Relaxed point defects in LiAgF4 (C2/c)

Each is one defect in a periodic cell, named by the atoms that it adds and removes. Nearby atoms may have rearranged, and its site needn't be the most stable one. Unless it was free, the lattice is the bulk crystal's, which may come from another functional.

Ag in place of one F atom (Ag13F47Li12, charge +2), loosely relaxed in r2SCAN+rVV10:
72
Lattice="3.7188 0 -8.9487 5.3913 8.6667 0.0045 5.3913 -8.6667 0.0045" pbc="T T T"
Ag 6.408 4.32 -8.936
F 10.317 6.268 -8.363
F 10.144 -5.099 -8.277
F 9.801 -2.356 -8.237
F 10.029 3.388 -8.222
F 4.179 0.853 -8.067
F 10.5 0.755 -8.04
Li 8.63 -3.945 -7.909
Li 8.625 6.598 -7.936
Li 8.616 1.8 -7.809
F 6.889 0.782 -7.62
F 7.176 -5.274 -7.465
F 7.334 -2.439 -7.505
F 12.274 -2.203 -7.489
F 7.281 3.44 -7.463
Ag 12.981 0.718 -6.915
Ag 10.93 4.244 -6.768
Ag 10.649 -1.502 -6.747
Ag 5.388 1.521 -6.688
F 3.578 -0.87 -6.163
F 9.275 5.055 -6.17
F 9.057 -0.678 -6.062
F 9.028 2.243 -5.964
F 9.061 -3.445 -5.925
F 3.784 2.192 -5.781
Li 7.637 -1.911 -5.608
Li 7.725 3.914 -5.619
F 6.11 -0.762 -5.386
F 11.652 -0.582 -5.377
F 11.582 2.025 -5.395
F 6.424 -3.569 -5.277
F 6.427 2.272 -5.264
F 6.203 5.095 -5.196
Ag 4.519 -1.485 -4.58
Li 7.745 -6.43 -4.471
Ag 9.945 1.392 -4.496
Ag 9.975 -4.229 -4.417
F 8.149 3.473 -3.816
F 8.293 6.503 -3.791
F 8.127 -2.2 -3.686
F 2.791 0.627 -3.68
F 8.353 0.739 -3.658
F 8.312 -4.915 -3.638
Li 6.808 1.903 -3.397
Li 6.761 -3.707 -3.309
Li 6.787 7.624 -3.304
F 5.314 -5.007 -3.117
F 5.464 -2.214 -3.052
F 10.922 0.565 -3.042
F 5.339 0.691 -2.959
F 5.466 3.516 -2.991
F 10.612 -2.133 -2.824
Ag 3.662 -4.306 -2.366
Ag 8.973 -1.394 -2.137
Ag 3.744 1.378 -2.147
F 7.146 2.397 -1.586
F 7.431 5.077 -1.62
F 7.243 -3.407 -1.45
F 1.818 -0.554 -1.412
F 7.339 -0.64 -1.45
F 2.111 2.134 -1.445
Li 5.823 -1.859 -1.163
Li 5.952 -7.642 -1.143
F 9.737 2.136 -1.087
Li 5.915 3.957 -1.126
F 4.545 -3.47 -0.867
F 4.651 2.272 -0.707
F 4.387 -0.646 -0.642
F 9.775 -0.579 -0.53
F 4.374 5.125 -0.526
Ag 8.188 1.464 -0.202
Ag 2.781 -1.501 -0.022

Ag in place of one F atom (Ag13F47Li12, charge +4), loosely relaxed in r2SCAN+rVV10:
72
Lattice="3.7188 0 -8.9487 5.3913 8.6667 0.0045 5.3913 -8.6667 0.0045" pbc="T T T"
F 10.08 -5.175 -8.407
F 10.306 6.285 -8.42
F 9.825 -2.421 -8.303
F 4.473 0.658 -8.222
F 9.912 3.412 -8.126
F 10.965 0.606 -8.039
Li 8.58 -3.974 -7.924
Li 8.638 1.835 -7.811
Li 8.625 6.366 -7.791
F 7.106 -5.182 -7.462
F 7.347 -2.375 -7.535
F 7.036 0.737 -7.519
F 7.184 3.428 -7.479
F 12.25 -2.378 -7.395
Ag 10.648 -1.54 -6.823
Ag 5.439 1.516 -6.816
Ag 10.887 4.331 -6.781
F 3.563 -0.666 -6.199
F 9.09 -0.616 -6.217
F 9.215 5.172 -6.21
F 9.074 -6.481 -6.106
F 9.081 -3.433 -5.964
Ag 7.614 -7.857 -5.915
F 8.893 2.232 -5.94
Li 7.636 -1.8 -5.68
Li 7.625 3.977 -5.629
F 6.381 -3.384 -5.351
F 11.653 -0.57 -5.406
F 11.57 2.164 -5.362
F 6.116 -0.626 -5.321
F 6.25 2.379 -5.293
F 6.138 5.164 -5.031
Ag 4.54 -1.418 -4.598
Ag 9.881 1.404 -4.532
Ag 9.884 -4.286 -4.434
F 8.331 6.457 -3.928
F 8.174 -5.027 -3.826
F 8.182 -2.222 -3.755
F 8.132 3.452 -3.819
F 2.97 0.613 -3.699
F 8.344 0.712 -3.638
Li 6.793 -3.593 -3.47
Li 6.809 1.988 -3.434
Li 6.806 -6.232 -3.243
F 5.358 -4.972 -3.206
F 11.099 0.67 -3.209
Li 6.815 7.247 -3.157
F 5.454 -2.209 -3.104
F 5.35 3.482 -2.96
F 5.512 0.7 -2.884
F 5.187 6.464 -2.735
Ag 9.059 4.362 -2.396
Ag 3.884 1.39 -2.17
Ag 8.924 -1.464 -2.133
F 7.422 5.139 -1.751
F 7.268 -0.716 -1.563
F 2.17 2.11 -1.557
F 7.238 -3.47 -1.55
F 1.852 -0.598 -1.508
F 9.901 1.969 -1.45
Li 5.779 -1.879 -1.202
F 7.393 2.583 -1.241
Li 6.113 -7.758 -1.105
Li 5.911 4.001 -1.063
F 4.531 -3.462 -0.911
F 4.395 -0.634 -0.662
F 4.729 2.275 -0.702
F 9.634 -0.531 -0.463
F 4.321 5.141 -0.502
Ag 8.491 1.227 -0.423
Ag 2.783 -1.48 -0.055
Ag 8.027 -4.376 -0.033

Ag in place of one F atom (Ag13F47Li12, charge +1, atomic moments summing to 1 μB), loosely relaxed in r2SCAN+rVV10:
72
Lattice="3.7188 0 -8.9487 5.3913 8.6667 0.0045 5.3913 -8.6667 0.0045" pbc="T T T"
Ag 6.429 4.309 -8.928
F 10.31 6.306 -8.346
F 10.165 -5.087 -8.244
F 9.811 -2.342 -8.232
F 10.026 3.401 -8.222
F 4.233 0.814 -8.069
Li 8.631 -3.94 -7.915
F 10.5 0.723 -7.912
Li 8.616 6.654 -7.934
Li 8.713 1.72 -7.803
F 6.933 0.765 -7.614
F 7.335 -2.413 -7.518
F 12.275 -2.218 -7.474
F 7.303 3.422 -7.467
F 7.173 -5.226 -7.416
Ag 12.911 0.761 -6.873
Ag 10.912 4.261 -6.764
Ag 10.655 -1.494 -6.729
Ag 5.409 1.498 -6.691
F 3.559 -0.844 -6.157
F 9.241 5.065 -6.185
F 9.028 -3.451 -5.956
F 9.055 -0.703 -6.015
F 9.011 2.248 -5.949
F 3.797 2.17 -5.788
Li 7.633 -1.919 -5.607
Li 7.71 3.901 -5.626
F 6.111 -0.764 -5.392
F 6.393 -3.53 -5.274
F 11.633 -0.624 -5.308
F 11.557 2.053 -5.344
F 6.429 2.275 -5.255
F 6.186 5.071 -5.225
Ag 4.509 -1.478 -4.589
Li 7.755 -6.437 -4.504
Ag 9.924 1.399 -4.473
Ag 9.942 -4.233 -4.445
F 8.163 3.5 -3.83
F 8.282 6.51 -3.791
F 8.275 -4.918 -3.655
F 8.125 -2.22 -3.702
F 2.783 0.638 -3.678
F 8.325 0.729 -3.655
Li 6.801 1.933 -3.381
Li 6.75 -3.695 -3.319
Li 6.776 7.625 -3.332
F 5.315 -4.98 -3.149
F 5.458 -2.206 -3.048
F 10.909 0.556 -3.034
F 5.331 0.696 -2.97
F 5.432 3.54 -3.008
F 10.629 -2.155 -2.858
Ag 9.058 4.336 -2.34
Ag 8.993 -1.419 -2.154
Ag 3.74 1.384 -2.145
F 7.113 2.487 -1.657
F 7.451 5.104 -1.602
F 7.351 -0.691 -1.455
F 7.252 -3.427 -1.448
F 1.823 -0.548 -1.434
F 2.114 2.138 -1.433
Li 5.839 -1.867 -1.163
Li 5.919 -7.622 -1.127
F 9.822 2.181 -1.113
Li 5.954 3.928 -1.144
F 4.562 -3.477 -0.856
F 4.39 -0.66 -0.678
F 4.648 2.25 -0.692
F 9.826 -0.643 -0.566
F 4.392 5.106 -0.535
Ag 8.178 1.437 -0.265
Ag 2.773 -1.486 -0.034

Ag in place of one F atom (Ag13F47Li12, charge +3, atomic moments summing to 1 μB), loosely relaxed in r2SCAN+rVV10:
72
Lattice="3.7188 0 -8.9487 5.3913 8.6667 0.0045 5.3913 -8.6667 0.0045" pbc="T T T"
F 10.29 6.284 -8.475
F 10.105 -5.142 -8.404
F 9.835 -2.4 -8.26
F 4.481 0.674 -8.208
F 9.951 3.375 -8.173
F 10.837 0.61 -8.098
Li 8.6 -3.993 -7.895
Li 8.666 1.804 -7.84
Li 8.663 6.469 -7.741
F 7.116 -5.257 -7.463
F 7.324 -2.409 -7.549
F 7.069 0.724 -7.532
F 7.211 3.433 -7.487
F 12.279 -2.338 -7.394
Ag 10.668 -1.531 -6.776
Ag 5.484 1.504 -6.798
Ag 10.893 4.285 -6.795
F 3.613 -0.756 -6.225
F 9.226 5.132 -6.234
F 9.183 -6.422 -6.098
F 9.091 -0.647 -6.149
Ag 7.646 -7.826 -5.994
F 9.047 -3.469 -5.962
F 8.935 2.229 -5.974
Li 7.645 -1.861 -5.698
Li 7.641 3.956 -5.643
F 6.372 -3.44 -5.343
F 6.145 -0.68 -5.348
F 11.648 -0.595 -5.349
F 6.325 2.352 -5.277
F 11.529 2.17 -5.246
F 6.137 5.132 -5.067
Ag 4.556 -1.441 -4.616
Ag 9.85 1.391 -4.516
Ag 9.887 -4.298 -4.436
F 8.332 6.479 -3.912
F 8.184 -5.015 -3.782
F 8.183 3.457 -3.83
F 8.192 -2.225 -3.746
F 2.874 0.672 -3.726
F 8.286 0.707 -3.662
Li 6.802 -3.599 -3.438
Li 6.799 2.006 -3.375
Li 6.808 -6.276 -3.327
Li 6.799 7.343 -3.235
F 5.393 -4.971 -3.142
F 5.462 -2.204 -3.095
F 10.99 0.644 -3.126
F 5.372 3.496 -2.959
F 5.445 0.708 -2.936
F 5.204 6.502 -2.728
Ag 3.69 -4.296 -2.393
Ag 3.827 1.394 -2.193
Ag 8.929 -1.438 -2.136
F 7.439 5.126 -1.751
F 7.265 -0.693 -1.574
F 2.118 2.128 -1.576
F 7.246 -3.417 -1.524
F 1.863 -0.573 -1.521
F 7.296 2.522 -1.373
F 9.865 2.04 -1.349
Li 5.797 -1.89 -1.176
Li 6.081 -7.739 -1.096
Li 5.911 4.004 -1.077
F 4.537 -3.457 -0.89
F 4.404 -0.648 -0.67
F 4.684 2.272 -0.719
F 9.619 -0.5 -0.465
F 4.344 5.156 -0.502
Ag 8.428 1.273 -0.385
Ag 2.779 -1.484 -0.071
Ag 8.049 -4.346 -0.026

Ag in place of one Li atom (Ag13F48Li11, charge +2, atomic moments summing to 2 μB), loosely relaxed in r2SCAN+rVV10:
72
Lattice="3.7188 0 -8.9487 5.3913 8.6667 0.0045 5.3913 -8.6667 0.0045" pbc="T T T"
F 10.222 -5.131 -8.214
F 10.028 -2.282 -8.217
F 4.58 0.583 -8.191
F 10.201 0.65 -8.241
F 10.143 6.504 -8.219
F 9.947 3.443 -8.147
Ag 8.649 -3.834 -7.826
Li 8.65 1.795 -7.829
Li 8.65 7.696 -7.827
F 12.718 0.583 -7.461
F 7.35 3.442 -7.51
F 7.074 -5.131 -7.438
F 7.268 -2.283 -7.436
F 7.098 0.65 -7.415
F 7.156 6.503 -7.441
Ag 10.955 -1.405 -6.691
Ag 5.476 1.419 -6.703
Ag 10.801 4.298 -6.653
F 9.249 -6.421 -6.014
F 9.309 -0.724 -5.973
F 9.045 2.284 -5.967
F 3.643 -0.547 -5.932
F 9.199 5.052 -5.939
F 9.034 -3.429 -5.82
Li 7.739 -7.62 -5.562
Li 7.686 3.845 -5.612
Li 7.705 -1.67 -5.446
F 6.368 -3.474 -5.25
F 6.144 -0.671 -5.199
F 11.836 -0.57 -5.217
F 11.58 2.184 -5.23
F 6.376 2.287 -5.239
F 6.181 5.022 -5.209
Ag 4.531 -1.424 -4.463
Ag 9.956 1.432 -4.491
Ag 4.603 4.31 -4.373
F 8.334 0.667 -3.782
F 8.061 3.409 -3.751
F 8.118 -2.307 -3.691
F 2.925 -2.185 -3.718
F 2.722 0.587 -3.696
F 8.373 -5.047 -3.618
Li 6.789 -3.916 -3.353
Li 6.791 1.777 -3.354
Li 6.791 7.658 -3.353
F 5.206 -5.048 -3.086
F 5.465 -2.307 -3.013
F 10.657 -2.184 -2.986
F 10.858 0.588 -3.01
F 5.52 3.409 -2.957
F 5.246 0.668 -2.928
Ag 8.976 4.309 -2.331
Ag 9.052 -1.423 -2.24
Ag 3.625 1.431 -2.215
F 7.206 -3.474 -1.455
F 7.439 -0.672 -1.503
F 1.748 -0.568 -1.49
F 2.001 2.183 -1.474
F 7.208 2.287 -1.467
F 7.395 5.022 -1.5
Li 5.878 -1.677 -1.256
Li 5.842 -7.619 -1.143
Li 5.892 3.845 -1.095
F 4.541 -3.429 -0.884
F 9.94 -0.545 -0.772
F 4.376 5.05 -0.772
F 4.332 -6.419 -0.686
F 4.274 -0.724 -0.731
F 4.537 2.284 -0.741
Ag 2.776 4.298 -0.054
Ag 2.627 -1.403 -0.016
Ag 8.105 1.418 -0.002

Ag in place of one Li atom (Ag13F48Li11, charge +1, atomic moments summing to 1 μB), loosely relaxed in r2SCAN+rVV10:
72
Lattice="3.7188 0 -8.9487 5.3913 8.6667 0.0045 5.3913 -8.6667 0.0045" pbc="T T T"
F 10.366 -5.168 -8.29
F 10.06 -2.243 -8.216
F 4.579 0.585 -8.196
F 10.193 0.685 -8.239
F 9.892 3.465 -8.159
F 10.13 6.519 -8.206
Ag 8.649 -3.986 -7.829
Li 8.65 1.824 -7.828
Li 8.651 7.702 -7.826
F 12.719 0.585 -7.457
F 7.397 3.464 -7.498
F 7.174 6.519 -7.451
F 6.921 -5.172 -7.363
F 7.244 -2.253 -7.441
F 7.106 0.683 -7.418
Ag 10.954 -1.406 -6.705
Ag 5.475 1.431 -6.712
Ag 10.721 4.323 -6.638
F 9.233 -6.427 -6.037
F 9.299 -0.74 -5.971
F 9.04 2.286 -5.956
F 8.993 -3.516 -5.851
F 3.657 -0.548 -5.925
F 9.126 5.103 -5.918
Li 7.729 -7.636 -5.566
Li 7.671 3.862 -5.611
Li 7.686 -1.71 -5.508
F 6.309 -3.462 -5.225
F 6.155 -0.673 -5.179
F 11.832 -0.575 -5.211
F 11.575 2.158 -5.202
F 6.366 2.298 -5.237
F 6.159 5.02 -5.225
Ag 9.947 1.421 -4.484
Ag 4.539 -1.423 -4.444
Ag 4.582 4.3 -4.387
F 8.315 0.684 -3.772
F 8.064 3.429 -3.754
F 8.125 -2.3 -3.726
F 2.927 -2.166 -3.692
F 2.731 0.584 -3.705
F 8.354 -5.061 -3.626
Li 6.789 -3.897 -3.355
Li 6.79 1.809 -3.353
Li 6.791 7.666 -3.353
F 5.224 -5.061 -3.08
F 5.46 -2.299 -2.978
F 10.658 -2.167 -3.009
F 10.846 0.584 -2.998
F 5.517 3.431 -2.954
F 5.263 0.687 -2.937
Ag 9.046 -1.423 -2.259
Ag 8.995 4.3 -2.319
Ag 3.633 1.423 -2.221
F 7.263 -3.461 -1.481
F 7.429 -0.672 -1.527
F 1.752 -0.572 -1.493
F 2.005 2.158 -1.5
F 7.217 2.3 -1.469
F 7.418 5.021 -1.484
Li 5.9 -1.713 -1.194
Li 5.851 -7.637 -1.138
Li 5.907 3.861 -1.096
F 4.584 -3.513 -0.856
F 9.927 -0.548 -0.778
F 4.542 2.287 -0.751
F 4.446 5.099 -0.791
F 4.349 -6.424 -0.663
F 4.286 -0.742 -0.735
Ag 2.85 4.324 -0.07
Ag 2.633 -1.407 -0.003
Ag 8.105 1.433 0.007

One interstitial Li atom (Ag24F96Li25, charge +1), relaxed in r2SCAN+rVV10:
145
Lattice="10.7827 5.7778 0.009 1.8594 -11.5556 -4.4743 -7.0639 5.7778 -8.9576" pbc="T T T"
F -4.377 -5.021 -12.658
F 0.973 -2.285 -12.64
Li -0.251 -3.894 -12.313
Li 5.11 -1.051 -12.305
Li 5.114 2.368 -12.31
F -1.708 -2.345 -11.953
F 3.531 -2.085 -12.015
F 3.811 0.755 -11.962
F -1.75 -5.106 -11.892
Ag 1.917 -1.442 -11.182
Ag 2.041 4.319 -11.195
Ag -3.357 -4.378 -11.131
F 5.742 2.144 -10.474
F 0.097 -3.468 -10.43
F 0.313 -0.739 -10.388
F 5.485 -0.558 -10.437
F -5.256 -0.543 -10.419
F -5.027 2.184 -10.39
F 0.131 2.3 -10.43
F 0.41 5.007 -10.443
Li -1.201 -1.898 -10.051
Li -1.171 3.883 -10.068
Li 4.149 0.925 -9.962
Li 4.198 6.836 -10.039
F 2.638 -3.608 -9.754
F -2.726 5.038 -9.752
F -2.762 -6.503 -9.731
F -2.459 -3.541 -9.659
F -2.723 -0.734 -9.717
F 2.866 -0.581 -9.734
F 2.673 2.156 -9.737
F -2.48 2.301 -9.722
F 2.91 5.198 -9.724
F 2.647 7.962 -9.702
Ag 1.027 -4.318 -8.962
Ag 6.396 -1.44 -8.962
Ag -4.339 4.337 -8.967
Ag -4.353 -1.407 -8.941
Ag 1.045 1.462 -8.949
Ag 1.027 7.232 -8.948
F -0.844 -8.069 -8.175
F 4.567 -5.175 -8.167
F -0.578 -5.037 -8.163
F -0.828 -2.306 -8.171
F 4.778 -2.156 -8.202
F 4.578 0.579 -8.155
F -0.572 0.753 -8.172
F -0.808 3.484 -8.181
F 4.807 3.639 -8.19
F 4.56 6.374 -8.178
F -0.592 6.501 -8.199
F 4.821 9.462 -8.145
Li 8.615 -3.905 -7.893
Li 3.251 -6.757 -7.849
Li -2.112 -3.893 -7.772
Li 3.249 -1 -7.809
Li -2.12 1.896 -7.832
Li 3.265 4.791 -7.807
F 1.694 -7.893 -7.498
F 1.959 -5.158 -7.495
F 7.098 -5.055 -7.457
F 7.31 -2.304 -7.497
F 1.709 -2.135 -7.5
F 1.968 0.61 -7.485
F -3.687 0.763 -7.51
F 7.104 0.762 -7.488
F -3.417 3.494 -7.499
F 7.338 3.496 -7.475
F 1.727 3.642 -7.501
F 1.952 6.378 -7.486
Ag 0.075 -7.179 -6.732
Ag 5.485 -4.316 -6.702
Ag 0.093 -1.427 -6.719
Ag 5.491 1.457 -6.692
Ag 0.109 4.341 -6.712
Ag 5.477 7.241 -6.72
F 8.959 -3.537 -6.002
F 3.853 7.953 -5.958
F 3.6 -6.354 -5.935
F 3.866 -3.591 -5.947
F -1.775 -3.455 -5.928
F -1.527 -0.719 -5.946
F 9.235 -0.74 -5.923
F 3.638 -0.581 -5.925
F 3.873 2.161 -5.915
F -1.774 2.31 -5.945
F -1.508 5.039 -5.924
F 3.633 5.203 -5.929
Li 2.313 -4.702 -5.622
Li 7.692 -1.883 -5.602
Li 2.324 1.013 -5.59
Li -3.057 3.899 -5.6
Li 7.71 3.92 -5.576
Li 2.326 6.784 -5.589
F 0.987 -6.303 -5.264
F 1.018 -0.568 -5.257
F 0.77 2.164 -5.263
F 6.394 8.111 -5.261
F 0.759 -9.408 -5.191
F 6.105 -6.547 -5.21
F 0.767 -3.571 -5.234
F 6.401 -3.453 -5.231
F 6.192 -0.713 -5.237
F 6.411 2.327 -5.234
F 6.168 5.067 -5.236
F 1.029 5.204 -5.249
Ag 4.471 -7.236 -4.466
Ag 9.857 -4.374 -4.53
Ag 4.575 -1.425 -4.462
Ag -0.846 1.449 -4.491
Ag 9.936 1.485 -4.453
Ag 4.553 4.35 -4.459
F 8.25 -5.096 -3.763
F 2.779 -7.882 -3.698
F 2.714 -5.12 -3.719
F 8.215 -2.345 -3.705
F 2.961 -2.137 -3.68
F 2.697 0.608 -3.697
F 8.33 0.749 -3.681
F 8.11 3.49 -3.677
F 2.936 3.642 -3.675
F 8.32 6.52 -3.697
Li 1.397 -6.476 -3.362
Li 1.408 -0.998 -3.379
Li 6.759 -3.866 -3.347
Li 6.782 1.909 -3.345
F 5.247 -5.033 -3.014
F 5.521 -2.276 -3.003
F -0.133 -2.141 -2.982
F 10.795 -2.103 -3.013
F 0.076 0.583 -3.028
F 10.863 0.65 -2.973
F 5.239 0.761 -3.005
F 5.479 3.493 -2.992
Ag 3.646 -4.304 -2.231
Ag 3.617 1.461 -2.231
Ag 9.028 4.342 -2.207
F 1.784 -0.576 -1.459
F 1.986 2.151 -1.443
F 7.162 2.308 -1.45
F 7.404 5.034 -1.429
Li 0.505 0.923 -1.223
Li 5.835 3.877 -1.11
F 4.53 2.299 -0.75
F 9.944 5.224 -0.738

One Li vacancy (Ag24F96Li23, charge -1), relaxed in r2SCAN+rVV10:
143
Lattice="10.7827 5.7778 0.009 1.8594 -11.5556 -4.4743 -7.0639 5.7778 -8.9576" pbc="T T T"
F -4.356 -5.216 -12.653
F 1.042 -2.307 -12.663
Li -0.275 -3.89 -12.315
Li 5.117 -1.011 -12.307
F -1.811 -5.043 -11.986
F -1.558 -2.313 -11.956
F 3.58 -2.167 -11.97
F 3.809 0.564 -11.962
Ag -3.431 -4.345 -11.191
Ag 1.961 -1.459 -11.191
Ag -3.428 1.43 -11.187
Ag 1.95 4.307 -11.192
F 0.114 -3.487 -10.427
F 0.346 -0.758 -10.402
F -5.242 -0.575 -10.385
F 5.482 -0.622 -10.415
F 5.746 2.097 -10.356
F -5.058 2.153 -10.43
F 0.101 2.285 -10.41
F 0.331 5.045 -10.409
Li -1.209 -1.901 -10.077
Li 4.184 0.986 -10.077
Li -1.199 3.88 -10.073
Li 4.219 6.69 -10.125
F -2.753 -6.539 -9.731
F 2.656 -3.637 -9.727
F -2.498 -3.497 -9.725
F -2.715 -0.737 -9.7
F 2.881 -0.609 -9.72
F 2.64 2.118 -9.699
F -2.52 2.299 -9.708
F -2.749 5.028 -9.735
F 2.881 5.15 -9.713
F 2.658 7.89 -9.73
Ag 1.03 -4.338 -8.954
Ag -4.368 4.317 -8.957
Ag 1.034 7.197 -8.959
Ag 6.407 -1.463 -8.943
Ag -4.353 -1.442 -8.947
Ag 1.016 1.425 -8.941
F -0.843 -8.112 -8.195
F 4.555 -5.216 -8.182
F -0.6 -5.042 -8.196
F -0.818 -2.312 -8.186
F 4.785 -2.167 -8.168
F 4.555 0.572 -8.181
F -0.607 0.726 -8.161
F -0.824 3.47 -8.177
F 4.802 3.622 -8.16
F 4.555 6.37 -8.175
F -0.594 6.508 -8.171
F 4.798 9.389 -8.165
Li 3.24 -6.793 -7.815
Li -2.14 -3.894 -7.834
Li 8.641 -3.898 -7.82
Li 3.25 -1.011 -7.831
Li -2.143 1.884 -7.839
Li 3.264 4.762 -7.844
F 1.695 -7.926 -7.509
F 1.949 -5.182 -7.486
F 7.092 -5.045 -7.498
F 7.325 -2.315 -7.474
F 1.711 -2.156 -7.499
F 1.938 0.569 -7.473
F -3.678 0.737 -7.48
F 7.091 0.735 -7.507
F 7.343 3.45 -7.473
F -3.447 3.475 -7.479
F 1.718 3.613 -7.476
F 1.946 6.343 -7.482
Ag 0.066 -7.216 -6.733
Ag 5.464 -4.359 -6.706
Ag 0.092 -1.466 -6.709
Ag 5.476 1.437 -6.721
Ag 0.096 4.321 -6.708
Ag 5.475 7.213 -6.708
F -1.754 -3.496 -5.961
F 9.206 -0.735 -5.979
F 3.615 -6.408 -5.942
F 3.838 -3.668 -5.936
F 9.009 -3.497 -5.934
F -1.526 -0.763 -5.925
F 3.625 -0.608 -5.946
F 3.856 2.129 -5.931
F -1.758 2.283 -5.946
F -1.529 5.024 -5.937
F 3.634 5.17 -5.944
F 3.852 7.912 -5.931
Li 7.712 -1.907 -5.583
Li 2.318 0.978 -5.592
Li -3.069 3.869 -5.589
Li 7.718 3.856 -5.6
Li 2.322 6.754 -5.594
Li 2.285 -4.871 -5.534
F 0.77 -9.445 -5.294
F 6.168 -6.506 -5.254
F 0.949 -6.347 -5.292
F 6.167 -0.754 -5.266
F 0.781 -3.622 -5.236
F 6.38 -3.491 -5.243
F 1.008 -0.602 -5.241
F 0.782 2.137 -5.25
F 6.391 2.289 -5.245
F 6.178 5.022 -5.247
F 1.014 5.174 -5.239
F 6.397 8.061 -5.237
Ag 4.553 -7.244 -4.461
Ag 9.947 -4.339 -4.464
Ag 4.552 -1.461 -4.48
Ag -0.839 1.436 -4.468
Ag 9.938 1.423 -4.471
Ag 4.554 4.318 -4.474
F 3.001 -8.044 -3.725
F 2.757 -5.164 -3.707
F 8.331 -5.042 -3.668
F 8.072 -2.317 -3.707
F 2.933 -2.148 -3.696
F 2.704 0.574 -3.71
F 8.299 0.721 -3.716
F 8.085 3.476 -3.702
F 2.931 3.612 -3.704
F 8.323 6.5 -3.689
Li 1.391 -1.011 -3.355
Li 6.793 1.879 -3.355
Li 6.785 -3.892 -3.349
F 5.274 -5.05 -2.985
F 5.472 -2.3 -3.003
F 10.574 -2.27 -2.956
F -0.154 -2.145 -3.023
F 0.086 0.582 -3.004
F 10.813 0.61 -2.99
F 5.251 0.73 -3.027
F 5.475 3.466 -3.004
Ag 3.63 1.426 -2.243
Ag 9.011 4.319 -2.229
F 1.774 -0.605 -1.467
F 2.01 2.118 -1.474
F 7.176 2.292 -1.463
F 7.391 5.021 -1.446
Li 0.465 0.986 -1.105
Li 5.839 3.887 -1.112
F 4.555 2.281 -0.776
F 9.943 5.16 -0.762
